Relaxed structures: Sr4N2HCl

In Sr4N2HCl, every Sr atom was replaced by Ca, Ba or Pb. Each began in the structure of Sr4N2HCl, and the atoms and the lattice relaxed within its symmetry.

Sr4N2HCl (R-3m), relaxed in r2SCAN (VASP):
{"group": "R-3m", "cell": {"a": 3.855, "c": 40.053}, "sites": [["Cl", "3b", 0, 0, 0.5], ["H", "3a", 0, 0, 0], ["N", "6c", 0, 0, 0.255], ["Sr", "6c", 0, 0, 0.112], ["Sr", "6c", 0, 0, 0.3778]]}

Sr4N2HCl (R-3m), relaxed in PBEsol (VASP):
{"group": "R-3m", "cell": {"a": 3.815, "c": 39.693}, "sites": [["Cl", "3b", 0, 0, 0.5], ["H", "3a", 0, 0, 0], ["N", "6c", 0, 0, 0.2551], ["Sr", "6c", 0, 0, 0.1121], ["Sr", "6c", 0, 0, 0.3775]]}

Ca4N2HCl (R-3m), relaxed in r2SCAN (VASP):
{"group": "R-3m", "cell": {"a": 3.615, "c": 37.209}, "sites": [["Ca", "6c", 0, 0, 0.1109], ["Ca", "6c", 0, 0, 0.3779], ["Cl", "3b", 0, 0, 0.5], ["H", "3a", 0, 0, 0], ["N", "6c", 0, 0, 0.2555]]}

Ca4N2HCl (R-3m), relaxed in PBEsol (VASP):
{"group": "R-3m", "cell": {"a": 3.579, "c": 36.912}, "sites": [["Ca", "6c", 0, 0, 0.1109], ["Ca", "6c", 0, 0, 0.3776], ["Cl", "3b", 0, 0, 0.5], ["H", "3a", 0, 0, 0], ["N", "6c", 0, 0, 0.2557]]}

Ba4N2HCl (R-3m), relaxed in PBEsol (VASP):
{"group": "R-3m", "cell": {"a": 4.0, "c": 43.025}, "sites": [["Ba", "6c", 0, 0, 0.1126], ["Ba", "6c", 0, 0, 0.3772], ["Cl", "3b", 0, 0, 0.5], ["H", "3a", 0, 0, 0], ["N", "6c", 0, 0, 0.2548]]}

Pb4N2HCl (R-3m), unstable to distortion according to a learned potential, relaxed in PBEsol (VASP):
{"group": "R-3m", "cell": {"a": 3.668, "c": 39.731}, "sites": [["Cl", "3b", 0, 0, 0.5], ["H", "3a", 0, 0, 0], ["N", "6c", 0, 0, 0.2601], ["Pb", "6c", 0, 0, 0.109], ["Pb", "6c", 0, 0, 0.3721]]}

Ca4N2HCl (R-3m), held on the lattice of Sr4N2HCl, relaxed in r2SCAN (VASP):
{"group": "R-3m", "cell": {"a": 3.855, "c": 40.054}, "sites": [["Ca", "6c", 0, 0, 0.111], ["Ca", "6c", 0, 0, 0.3824], ["Cl", "3b", 0, 0, 0.5], ["H", "3a", 0, 0, 0], ["N", "6c", 0, 0, 0.2533]]}

Ca4N2HCl (R-3m), held on the lattice of Sr4N2HCl, relaxed in PBEsol (VASP):
{"group": "R-3m", "cell": {"a": 3.815, "c": 39.694}, "sites": [["Ca", "6c", 0, 0, 0.1109], ["Ca", "6c", 0, 0, 0.382], ["Cl", "3b", 0, 0, 0.5], ["H", "3a", 0, 0, 0], ["N", "6c", 0, 0, 0.2535]]}
